Relaxed structures: amorphous SiO2/HfO2 with an oxide layer of 50% Nb and 50% Pm

Each slab has the added oxide between SiO2 below and HfO2 above. Learned potentials melted, quenched and relaxed it. DFT then relaxed only its middle, for up to 12 steps.

A slab (Hf24Nb4O112Pm4Si24), relaxed in r2SCAN:
168
Lattice="10.5 0 0 0 10.5 0 0 0 30" pbc="T T F"
O 4.05 3.231 5.45
O 6.595 4.036 5.523
O 1.349 4.02 5.703
O 7.47 6.649 5.713
O 6.12 1.372 5.86
O 3.249 5.728 5.933
O 5.039 7.69 5.868
Si 5.555 2.891 6.035
O 9.084 4.483 6.121
O 6.96 9.418 6.07
Si 2.902 4.169 6.183
Si 7.578 5.099 6.287
Si 6.583 7.89 6.349
O 8.576 0.774 6.541
Si 0.034 3.964 6.687
Si 3.808 7.034 6.697
Si 7.029 0.372 6.796
O 2.605 8.134 6.807
O 0.534 10.145 7.039
O 0.008 2.388 7.075
Si 9.966 0.881 7.351
O 5.448 2.96 7.641
Si 1.488 8.949 7.693
O 2.979 3.756 7.774
O 6.995 5.216 7.822
O 0.316 5.029 7.878
O 6.71 7.757 7.974
O 4.504 6.445 8.071
O 0.514 7.755 8.248
O 6.599 0.377 8.42
Si 6.077 6.374 8.541
Si 4.164 3.02 8.598
O 2.411 9.719 8.778
O 9.461 0.794 8.881
Si 0.559 6.25 8.889
O 3.743 1.508 9.007
O 2.042 6.005 9.486
Si 3.437 0.061 9.707
Si 6.313 0.11 9.961
O 4.72 3.681 9.975
O 4.872 9.799 9.954
O 9.949 6.221 10.061
O 6.089 6.485 10.166
Si 9.211 0.428 10.425
O 7.768 10.137 10.578
O 5.918 1.422 10.785
O 10.485 10.004 10.85
Si 2.372 6.482 10.998
O 2.034 8.084 10.969
Si 5.642 2.98 11.142
O 7.148 3.613 11.134
O 2.599 0.112 11.165
O 9.156 1.829 11.279
O 3.832 6.023 11.415
Si 1.402 9.491 11.474
Si 10.175 5.888 11.631
Si 5.349 6.585 11.629
Si 8.506 3.193 11.897
O 9.501 4.464 11.928
O 1.266 5.754 11.944
O 4.981 8.077 12.276
O 4.893 2.97 12.543
O 9.632 7.162 12.492
O 6.224 5.85 12.75
O 1.031 9.182 13.023
O 8.219 2.956 13.485
Si 10.402 8.125 13.591
O 1.579 2.065 13.72
Pm 3.834 1.572 13.803
Si 4.632 8.292 13.849
O 4.099 9.776 14.227
O 6.468 0.905 14.349
O 0.71 7.021 14.5
O 3.717 7.055 14.508
O 9.35 8.935 14.455
O 5.996 8.142 14.746
Pm 6.862 6.069 14.819
Nb 7.563 2.113 15.066
O 3.539 3.638 15.132
O 9.59 1.569 15.327
Nb 0.768 2.492 15.259
O 0.453 4.296 15.618
O 6.546 3.669 15.654
O 8.945 6.094 15.899
Nb 0.24 6.2 16.112
Si 3.689 6.678 16.108
Pm 5.626 9.932 16.186
O 4.728 1.651 16.253
Pm 9.538 9.89 16.406
O 1.771 1.618 16.541
Nb 4.662 3.472 16.482
O 5.006 5.705 16.468
O 2.384 5.817 16.64
O 7.528 1.165 16.782
O 0.673 8.174 16.842
O 3.739 8.127 16.904
O 7.551 8.729 16.875
O 3.514 3.454 18.233
O 0.212 5.971 18.151
Hf 2.076 8.618 18.177
O 0.794 10.361 18.309
O 6.104 3.238 18.384
O 3.35 10.318 18.434
Hf 1.996 1.466 18.637
O 0.927 3.218 18.558
O 8.65 3.234 18.574
O 6.106 10.303 18.573
Hf 1.961 4.975 18.735
O 8.176 6.691 18.686
O 8.705 10.287 18.695
Hf 7.351 1.516 18.84
Hf 7.429 8.634 18.811
Hf 7.429 4.848 18.869
O 2.788 6.828 18.965
O 5.72 8.198 19.772
O 0.611 8.32 19.803
O 5.76 5.211 19.916
Hf 4.705 3.269 19.994
Hf 9.916 6.67 19.969
Hf 4.628 10.278 20.005
Hf 10.049 3.186 20.087
Hf 10.125 10.155 20.085
Hf 4.373 6.8 20.152
O 0.667 1.423 20.271
O 3.34 1.598 20.344
O 5.849 1.568 20.285
O 0.617 5.023 20.371
O 8.613 1.539 20.528
O 3.302 4.856 20.486
O 8.547 4.903 20.52
O 8.663 8.492 20.533
O 3.383 8.649 20.59
O 4.504 3.252 22.182
O 9.753 3.254 22.177
O 4.502 6.751 22.176
O 9.751 6.752 22.17
O 4.507 10.256 22.181
O 9.755 10.257 22.175
O 1.974 3.253 22.376
O 7.223 3.251 22.375
O 1.97 6.753 22.365
O 7.221 6.752 22.364
O 1.977 10.255 22.375
O 7.224 10.252 22.372
Hf 3.091 1.505 22.666
Hf 8.339 1.502 22.659
Hf 3.087 5.005 22.66
Hf 8.338 5.003 22.654
Hf 3.088 8.502 22.657
Hf 8.338 8.502 22.652
Hf 0.499 3.253 23.765
Hf 5.751 3.251 23.767
Hf 0.499 6.753 23.757
Hf 5.751 6.75 23.76
Hf 5.752 10.25 23.766
Hf 0.501 10.252 23.763
O 4.453 1.506 24.146
O 9.702 1.505 24.137
O 4.452 5.006 24.137
O 9.7 5.008 24.133
O 4.454 8.501 24.132
O 9.703 8.504 24.127
O 1.644 1.504 24.189
O 6.896 1.499 24.186
O 1.643 5.006 24.183
O 6.896 5.003 24.181
O 1.645 8.5 24.182
O 6.897 8.498 24.182

A slab (Hf24Nb4O112Pm4Si24), relaxed in r2SCAN:
168
Lattice="10.5 0 0 0 10.5 0 0 0 30" pbc="T T F"
O 5.556 5.339 5.49
O 2.915 6.08 5.516
O 3.831 10.454 5.529
O 4.749 7.971 5.61
O 6.627 9.704 5.633
O 1.243 9.675 5.764
O 7.293 3.114 6.042
Si 4.431 6.442 5.995
O 9.223 9.119 6.032
O 0.517 7.113 6.149
Si 5.069 9.499 6.069
O 1.045 4.351 6.15
Si 2.395 0.167 6.327
O 1.891 1.73 6.382
Si 1.555 5.878 6.406
O 9.864 2.401 6.453
Si 6.113 4.17 6.488
Si 0.204 8.68 6.54
Si 7.862 9.688 6.71
Si 0.844 2.901 6.887
Si 8.362 2.306 7.019
O 4.822 3.277 6.96
O 8.015 0.734 7.198
O 4.457 6.346 7.609
O 5.171 9.845 7.668
O 6.718 4.893 7.827
O 2.683 10.059 7.814
O 7.599 8.615 7.925
O 1.917 5.953 7.987
O 0.293 8.938 8.147
Si 4.509 2.993 8.54
O 8.348 3.036 8.49
O 0.941 3.118 8.5
Si 4.021 10.445 8.649
O 3.85 1.557 8.739
Si 3.371 5.82 8.672
Si 7.117 3.914 9.07
O 3.652 4.265 9.089
O 5.861 2.992 9.429
O 9.818 6.763 9.553
Si 10.466 8.289 9.586
Si 7.661 8.926 9.551
O 3.408 6.813 9.942
Si 0.876 2.672 10.044
O 3.799 9.508 9.967
O 7.823 4.912 10.129
O 7.233 7.445 10.095
O 9.204 9.191 10.086
O 6.828 10.152 10.155
Si 8.449 6.375 10.364
O 1.336 8.393 10.421
Si 2.956 8.239 10.595
O 1.911 1.772 10.741
O 10.147 3.222 10.877
O 7.303 2.53 11.562
Nb 6.603 0.741 11.804
O 4.827 0.928 11.776
O 8.702 6.635 11.948
O 3.221 8.21 12.172
Si 10.018 3.104 12.564
O 6.468 5.052 12.591
O 5.773 8.137 12.618
Pm 2.895 1.173 12.883
Si 7.138 3.537 12.867
Nb 7.07 6.782 12.928
O 9.981 1.539 12.993
O 0.919 3.743 13.039
O 8.728 3.902 13.124
O 7.118 10.46 13.304
Si 4.311 8.373 13.385
O 6.209 2.809 13.889
O 4.024 9.794 14.078
O 1.343 0.183 14.277
O 3.001 2.889 14.315
O 4.346 7.118 14.434
Si 10.472 1.039 14.531
Si 1.529 3.533 14.593
O 7.73 6.953 14.553
O 0.499 2.427 15.236
O 9.37 0.31 15.374
O 1.42 4.884 15.378
O 2.162 7.564 15.845
Pm 7.252 10.324 15.839
Pm 5.176 3.174 15.975
Si 3.735 7.049 15.982
Pm 2.666 10.028 16.144
O 6.583 5.253 16.337
O 6.587 1.666 16.468
O 3.793 5.554 16.621
Nb 7.956 6.367 16.559
O 3.709 1.417 16.74
O 9.552 5.397 16.688
O 8.119 8.279 16.791
O 4.335 8.35 16.781
Hf 1.149 6.125 16.917
O 0.178 7.459 18.15
O 5.201 3.349 18.447
O 7.848 10.338 18.414
O 8.118 6.462 18.549
O 2.679 6.78 18.505
O 2.617 10.133 18.473
O 10.374 10.255 18.513
O 8.021 3.126 18.551
O 2.765 3.339 18.597
O 0.896 5.053 18.553
O 5.11 10.199 18.648
O 5.263 6.724 18.735
Hf 9.077 8.628 18.674
Hf 3.82 1.453 18.758
O 10.49 2.909 18.82
Hf 9.248 4.668 18.884
Hf 3.954 5.071 18.871
Hf 9.08 1.383 19.036
Hf 3.965 8.454 18.953
Nb 1.432 3.437 19.995
Hf 1.207 6.782 20.029
Hf 6.504 3.193 20.056
O 7.642 8.448 20.126
Hf 1.2 10.183 20.082
Hf 6.487 10.212 20.085
O 2.227 1.562 20.152
Hf 6.643 6.634 20.166
O 7.714 4.865 20.343
O 2.405 8.45 20.34
O 7.597 1.437 20.406
O 2.506 5.034 20.442
O 5.075 1.521 20.473
O 5.172 4.915 20.537
O 10.33 8.417 20.494
O 10.234 1.153 20.639
O 10.366 4.955 20.601
O 5.166 8.471 20.593
O 1.019 3.182 22.209
O 6.269 3.183 22.207
O 1.02 6.683 22.211
O 6.27 6.684 22.209
O 1.023 10.177 22.214
O 6.271 10.18 22.21
O 3.742 3.19 22.403
O 8.992 3.181 22.401
O 3.741 6.693 22.405
O 8.993 6.685 22.405
O 3.742 10.188 22.404
O 8.994 10.182 22.404
Hf 4.857 1.438 22.691
Hf 10.108 1.433 22.692
Hf 4.857 4.941 22.691
Hf 10.107 4.934 22.692
Hf 4.86 8.44 22.693
Hf 10.111 8.434 22.697
Hf 2.272 3.189 23.793
Hf 7.52 3.182 23.792
Hf 2.272 6.689 23.797
Hf 7.522 6.683 23.794
Hf 2.275 10.187 23.798
Hf 7.523 10.182 23.794
O 0.976 1.439 24.167
O 3.418 1.44 24.216
O 6.225 1.437 24.166
O 8.667 1.432 24.216
O 0.976 4.939 24.167
O 3.418 4.94 24.217
O 6.226 4.937 24.165
O 8.667 4.931 24.215
O 0.981 8.433 24.172
O 3.424 8.441 24.224
O 6.23 8.434 24.167
O 8.672 8.434 24.222

A slab (Hf24Nb4O112Pm4Si24), relaxed in r2SCAN:
168
Lattice="10.5 0 0 0 10.5 0 0 0 29" pbc="T T F"
O 7.792 6.409 5.022
O 9.318 0.576 5.135
O 5.131 6.697 5.13
O 4.4 3.028 5.212
O 6.5 4.325 5.175
O 0.735 9.336 5.159
O 9.634 3.344 5.306
O 1.735 3.892 5.397
O 2.828 7.731 5.419
O 7.236 1.981 5.46
O 10.344 5.91 5.513
Si 6.416 5.857 5.596
Si 8.843 1.992 5.795
Si 5.953 2.95 5.777
O 9.013 8.357 5.775
Si 0.259 4.372 5.916
Si 9.833 9.723 5.872
Si 9.035 6.769 5.977
Si 2.049 9.017 6.017
Si 3.193 3.701 6.125
O 2.794 10.474 6.124
Si 3.943 6.858 6.232
O 3.531 5.275 6.606
O 3.059 2.506 7.247
O 6.294 5.914 7.226
O 9.304 1.963 7.364
O 5.747 2.725 7.365
Si 2.815 0.906 7.477
O 0.318 4.396 7.543
O 8.743 6.346 7.55
O 4.352 7.884 7.468
O 1.593 8.544 7.499
O 9.842 10.011 7.472
Si 10.226 0.905 8.198
O 1.346 0.961 8.168
Si 7.461 5.685 8.328
O 3.918 0.04 8.362
O 7.516 4.09 8.645
Si 4.168 8.934 8.751
Si 6.262 3.104 8.861
O 1.392 6.255 8.978
Si 1.515 7.875 8.978
Si 0.468 4.917 9.067
O 2.921 8.346 9.625
O 9.704 0.943 9.693
O 6.643 1.768 9.677
O 7.367 6.568 9.667
O 9.569 5.252 9.831
O 5.406 8.913 9.775
O 5.42 4.046 9.945
O 0.294 8.45 9.857
O 1.084 3.745 10.017
Si 8.498 6.05 10.729
Si 9.666 0.857 11.287
Si 6.698 1.476 11.287
Si 10.385 8.388 11.436
Si 5.67 9.123 11.38
Si 5.972 4.265 11.479
O 5.764 0.233 11.642
Si 0.991 3.328 11.6
O 9.292 7.155 11.585
O 7.458 5.112 11.658
O 8.222 1.357 11.787
O 0.348 1.826 11.841
O 9.786 9.847 11.816
O 7.009 8.398 11.861
O 6.156 2.78 12.091
O 2.412 3.406 12.311
O 10.417 4.378 12.336
O 1.109 8.168 12.417
O 4.546 8.484 12.372
O 5.05 5.081 12.491
Pm 6.44 6.831 13.25
Pm 2.812 8.298 13.743
Pm 3.323 4.324 14.085
Nb 0.065 4.995 14.127
O 1.592 5.989 14.104
O 8.788 6.13 14.18
O 4.37 6.635 14.385
O 0.888 3.443 14.638
O 3.342 10.446 14.979
O 5.936 0.949 15.306
O 9.14 1.619 15.288
Pm 1.299 1.405 15.555
O 6.673 6.708 15.668
Si 4.749 10.435 15.79
O 3.009 2.728 15.954
Nb 8.526 6.484 16.024
O 5.568 9.006 15.966
Nb 7.54 1.745 16.069
O 6.775 3.459 16.115
O 9.759 4.898 16.07
Nb 4.538 6.827 16.231
O 3.032 8.047 16.218
O 9.684 7.95 16.154
O 3.384 5.297 16.356
O 7.692 0.228 17.44
O 4.455 0.133 17.464
O 1.093 10.282 17.492
Hf 2.799 3.78 17.647
O 0.921 2.483 17.652
O 5.401 5.69 17.654
O 8.137 5.355 17.775
O 8.216 2.655 17.899
O 1.15 4.984 17.909
O 7.975 8.005 17.895
Hf 9.955 8.94 17.988
Hf 6.318 9.21 18.032
O 4.689 2.963 18.069
Hf 6.45 3.998 18.135
Hf 9.899 4.054 18.083
O 1.101 7.787 18.07
O 4.621 7.992 18.089
Hf 2.749 9.018 18.076
O 9.751 0.104 19.268
Hf 1.05 1.251 19.293
Hf 4.513 1.376 19.331
O 3.123 5.332 19.316
O 2.827 0.101 19.436
Hf 8.056 1.259 19.385
Hf 1.3 6.327 19.433
O 6.22 0.124 19.493
Hf 4.763 6.475 19.474
Hf 8.099 6.601 19.458
O 9.871 5.402 19.602
O 2.723 2.604 19.688
O 6.445 2.631 19.817
O 9.899 2.638 19.812
O 6.474 5.312 19.811
O 6.408 7.938 19.847
O 9.754 7.957 19.803
O 2.861 7.854 19.852
O 1.113 1.502 21.499
O 4.61 1.503 21.499
O 8.111 1.504 21.501
O 1.113 6.754 21.491
O 4.614 6.755 21.491
O 8.115 6.755 21.493
O 1.113 4.029 21.689
O 4.61 4.029 21.686
O 8.112 4.031 21.689
O 1.113 9.281 21.689
O 4.618 9.282 21.688
O 8.116 9.283 21.685
Hf 2.861 2.912 21.981
Hf 6.361 2.915 21.978
Hf 9.861 2.914 21.98
Hf 2.865 8.166 21.971
Hf 6.366 8.166 21.972
Hf 9.863 8.165 21.974
Hf 1.114 0.249 23.083
Hf 4.616 0.249 23.082
Hf 8.115 0.25 23.082
Hf 1.114 5.502 23.076
Hf 4.612 5.502 23.074
Hf 8.113 5.502 23.076
O 2.862 6.795 23.444
O 6.363 6.797 23.446
O 9.866 6.795 23.448
O 2.861 1.542 23.457
O 6.358 1.547 23.455
O 9.865 1.545 23.455
O 2.863 4.352 23.506
O 6.361 4.356 23.5
O 9.862 4.354 23.503
O 2.866 9.6 23.502
O 6.368 9.603 23.504
O 9.861 9.601 23.507

A slab (Hf24Nb4O112Pm4Si24), relaxed in r2SCAN:
168
Lattice="10.5 0 0 0 10.5 0 0 0 30" pbc="T T F"
O 3.676 7.601 5.4
O 3.082 10.198 5.534
O 5.307 5.463 5.615
O 2.122 2.226 5.697
O 2.661 4.949 5.691
O 0.123 4.007 5.892
O 5.762 9.239 5.907
Si 3.829 6.07 5.997
O 0.396 0.261 6.125
O 7.866 4.524 6.149
O 7.292 7.121 6.14
Si 4.127 9.036 6.079
O 8.884 2.026 6.25
O 8.358 9.813 6.204
Si 1.979 0.696 6.273
Si 1.704 3.715 6.253
Si 6.698 5.622 6.496
Si 9.169 3.607 6.574
Si 7.172 8.71 6.573
Si 9.377 0.523 6.702
O 3.804 6.419 7.58
O 4.008 9.13 7.696
O 2.336 0.606 7.867
O 1.901 3.538 7.856
O 6.119 5.39 8.048
O 9.402 3.874 8.159
O 7.287 8.563 8.207
O 9.405 0.626 8.329
O 8.967 6.445 8.443
Si 3.455 10.267 8.691
Si 4.685 5.792 8.771
Si 9.754 5.168 9.064
O 0.86 5.498 9.116
Si 8.414 7.812 9.117
O 4.608 0.813 9.214
Si 2.052 4.299 9.246
O 3.608 4.769 9.475
O 9.611 8.882 9.586
Si 9.637 0.033 9.836
O 5.007 6.922 9.871
O 2.79 9.436 9.903
O 1.803 3.062 10.291
O 0.606 0.562 10.468
O 7.489 7.637 10.456
O 9.371 5.161 10.636
Si 4.749 0.439 10.794
Si 5.918 7.879 10.799
O 8.452 0.397 10.901
O 5.306 9.382 10.898
Si 1.766 1.636 11.074
O 3.253 0.932 11.39
O 5.934 1.243 11.511
O 0.979 6.753 11.505
Pm 1.765 8.742 11.797
Si 10.312 5.721 11.874
Si 7.439 0.944 12.091
O 5.753 7.357 12.312
O 7.938 2.467 12.433
O 1.324 1.991 12.566
O 0.311 4.366 12.567
O 6.207 4.712 12.611
O 9.37 6.469 12.95
O 0.192 9.777 13.115
Si 5.586 6.077 13.232
Si 1.127 3.328 13.439
Si 7.138 3.558 13.358
O 7.302 10.442 13.391
O 4.052 6.075 13.704
O 2.472 4.091 13.929
O 8.283 4.359 14.213
O 6.301 2.739 14.421
O 1.838 8.41 14.45
Nb 8.444 6.39 14.61
O 6.497 6.454 14.571
O 0.37 2.788 14.76
Si 3.228 5.194 14.815
O 8.888 8.345 14.768
Nb 0.094 9.403 14.88
O 3.085 1.808 14.995
Nb 7.486 9.911 15.337
O 9.167 0.26 15.528
O 2.144 6.101 15.604
O 4.326 4.638 15.87
Si 2.031 7.697 15.949
O 1.121 0.146 15.976
Pm 8.634 2.638 16.031
Nb 1.64 1.899 16.087
O 6.79 0.846 16.209
Pm 4.99 2.321 16.193
O 8.716 5.87 16.261
O 0.537 8.133 16.533
O 6.939 8.627 16.61
O 3.305 8.209 16.783
Pm 6.079 5.849 16.87
O 6.845 3.682 17.047
O 0.186 2.822 17.182
O 2.85 2.352 17.51
O 5.368 7.284 18.533
O 8.6 2.154 18.632
O 5.245 2.16 18.706
O 1.696 7.26 18.714
O 8.714 7.394 18.659
O 1.753 9.823 18.719
O 5.18 9.832 18.735
O 8.779 9.89 18.669
O 5.154 4.704 18.782
Hf 3.471 8.512 18.812
O 1.714 4.392 18.925
O 8.677 4.663 18.863
Hf 0.001 8.464 18.886
Hf 7.027 8.648 18.885
Hf 10.32 3.449 19.032
Hf 6.962 3.326 19.124
Hf 3.529 3.403 19.128
O 0.149 1.812 20.147
Hf 5.209 0.684 20.217
Hf 8.731 0.702 20.17
Hf 1.728 0.493 20.327
O 3.3 1.837 20.323
Hf 1.717 5.961 20.274
Hf 5.248 6.076 20.319
Hf 8.709 6.087 20.295
O 3.519 7.142 20.369
O 6.968 1.825 20.523
O 6.964 7.21 20.461
O 10.471 7.153 20.468
O 6.996 9.853 20.617
O 6.915 4.638 20.742
O 3.482 9.818 20.712
O 10.465 9.802 20.68
O 3.502 4.638 20.783
O 10.447 4.651 20.767
O 1.719 0.504 22.393
O 5.219 0.507 22.388
O 8.71 0.506 22.39
O 1.721 5.756 22.398
O 5.223 5.758 22.4
O 8.712 5.757 22.401
O 1.723 3.227 22.587
O 5.22 3.23 22.592
O 8.718 3.23 22.59
O 1.722 8.477 22.589
O 5.225 8.476 22.592
O 8.721 8.476 22.589
Hf 3.472 4.343 22.88
Hf 6.969 4.346 22.883
Hf 10.471 4.343 22.878
Hf 3.474 9.591 22.873
Hf 6.971 9.592 22.873
Hf 10.47 9.591 22.875
Hf 1.721 1.754 23.977
Hf 5.22 1.752 23.976
Hf 8.717 1.756 23.976
Hf 1.722 7.006 23.981
Hf 5.223 7.005 23.986
Hf 8.72 7.007 23.985
O 3.473 0.456 24.346
O 6.966 0.459 24.348
O 10.463 0.459 24.346
O 3.468 2.899 24.406
O 6.969 2.901 24.406
O 10.472 2.9 24.399
O 3.471 5.709 24.355
O 6.968 5.71 24.363
O 10.472 5.709 24.353
O 3.472 8.151 24.404
O 6.974 8.154 24.408
O 10.472 8.152 24.404

A slab (Hf24Nb4O112Pm4Si24), relaxed in r2SCAN:
168
Lattice="10.5 0 0 0 10.5 0 0 0 30" pbc="T T F"
O 2.317 4.683 5.353
O 4.77 3.497 5.546
O 10.159 4.002 5.515
O 4.715 6.122 5.623
O 7.372 3.883 5.905
Si 3.841 4.795 5.945
O 1.594 2.268 6.126
Si 1.159 3.825 6.141
O 6.919 7.622 6.157
O 6.469 1.469 6.378
Si 6.066 3.047 6.429
O 2.811 0.039 6.499
Si 8.874 3.632 6.466
O 8.157 9.908 6.499
Si 5.41 7.195 6.633
O 4.389 8.449 6.701
O 8.982 2.022 6.76
O 9.612 7.793 6.913
Si 8.081 8.376 7.041
Si 7.846 0.887 7.056
Si 2.26 1.358 7.275
Si 3.17 9.232 7.392
O 3.602 4.779 7.544
O 1.856 8.238 7.559
O 1.033 4.197 7.728
O 8.996 4.578 7.789
O 5.712 3.369 8.001
Si 0.318 7.854 8.034
O 3.384 2.216 8.087
O 5.585 6.609 8.148
O 1.217 0.791 8.378
Si 4.162 3.597 8.486
O 7.768 0.681 8.641
Si 10.361 4.846 8.642
O 7.567 8.204 8.6
O 0.245 6.421 8.808
O 3.718 9.927 8.768
O 10.392 9.069 9.01
Si 6.403 7.363 9.303
Si 0.513 10.454 9.542
O 5.603 0.562 10.033
O 4.121 4.122 10.006
O 5.409 8.345 10.082
Si 4.648 9.777 10.086
Si 7.23 0.738 10.2
O 10.246 4.295 10.161
O 7.01 6.268 10.286
O 9.822 0.645 10.436
O 1.373 10.153 10.935
O 7.532 2.016 11.105
O 7.601 9.904 11.121
O 9.895 6.619 11.437
Si 9.782 5.014 11.534
O 3.868 9.695 11.49
Si 4.258 4.467 11.571
Si 0.048 0.051 11.833
Si 7.031 5.835 11.836
O 8.217 4.695 11.893
O 3.227 5.638 11.998
O 5.687 4.976 12.132
O 3.958 3.013 12.276
O 1.54 7.621 12.426
O 9.876 9.085 12.426
Si 10.458 7.56 12.631
O 0.001 4.372 12.828
O 7.326 7.117 12.767
Hf 7.583 9.149 12.874
O 10.446 1.117 12.967
Pm 8.561 2.379 13.011
Si 4.205 9.392 13.037
Si 2.719 6.733 13.095
O 5.763 9.471 13.364
O 3.786 7.88 13.502
O 3.538 0.157 13.833
Nb 3.857 2.062 13.864
O 5.827 1.799 14.147
O 10.019 6.933 14.071
O 8.199 0.088 14.203
O 2.009 2.426 14.152
O 2.103 5.911 14.34
O 7.541 3.846 14.607
Hf 0.339 5.12 14.697
O 10.103 2.986 15.091
O 4.293 3.511 15.102
Nb 6.139 3.14 15.452
Nb 1.195 2.419 15.835
Pm 8.586 0.213 16.315
O 2.99 1.335 16.348
O 1.543 4.166 16.326
O 9.926 5.672 16.494
O 7.513 8.657 16.632
O 10.257 8.839 16.662
O 6.039 4.859 16.809
O 6.626 1.891 16.851
Hf 8.995 7.344 16.939
O 2.671 9.115 16.871
O 0.266 1.145 17.06
Si 3.243 0.062 17.254
O 4.7 0.051 18.047
Hf 1.064 8.819 18.168
Pm 0.822 5.084 18.363
O 7.568 6.582 18.444
Pm 6.111 8.601 18.464
O 9.972 3.208 18.65
Nb 6.171 5.05 18.564
O 2.09 7.09 18.61
O 7.392 0.115 18.673
O 2.241 0.152 18.661
O 2.064 3.082 18.739
O 7.349 3.453 18.8
O 9.955 7.387 18.772
Hf 6.118 1.759 18.869
O 4.874 3.655 19.048
Hf 0.633 1.608 19.074
O 4.929 6.438 19.095
O 10.253 10.098 19.253
Hf 3.3 3.229 20.229
Hf 8.767 3.449 20.247
Hf 3.282 7.061 20.184
O 4.582 8.746 20.221
Hf 8.601 0.016 20.292
O 4.595 1.508 20.275
Hf 8.639 6.719 20.251
Hf 3.444 10.358 20.323
O 9.89 5.173 20.358
O 9.793 1.687 20.626
O 2.516 5.146 20.608
O 7.679 8.617 20.573
O 7.272 1.675 20.689
O 7.279 5.21 20.689
O 2.052 8.72 20.705
O 2.048 1.584 20.783
O 3.265 3.407 22.374
O 8.516 3.404 22.377
O 3.26 6.914 22.372
O 8.512 6.903 22.376
O 3.267 10.405 22.37
O 8.518 10.399 22.378
O 0.739 3.407 22.566
O 5.992 3.405 22.571
O 0.736 6.908 22.566
O 5.987 6.905 22.568
O 0.741 10.406 22.565
O 5.992 10.405 22.57
Hf 1.857 1.656 22.855
Hf 7.107 1.654 22.863
Hf 1.854 5.159 22.856
Hf 7.104 5.157 22.862
Hf 1.856 8.657 22.854
Hf 7.106 8.655 22.861
Hf 4.52 3.404 23.958
Hf 9.772 3.404 23.959
Hf 4.517 6.907 23.956
Hf 9.77 6.905 23.958
Hf 4.52 10.404 23.955
Hf 9.775 10.402 23.957
O 3.228 1.658 24.327
O 8.481 1.657 24.333
O 3.225 5.161 24.327
O 8.478 5.157 24.332
O 3.227 8.662 24.328
O 8.478 8.654 24.334
O 0.421 1.654 24.378
O 5.669 1.654 24.384
O 0.419 5.156 24.381
O 5.665 5.156 24.384
O 0.42 8.656 24.381
O 5.668 8.653 24.384
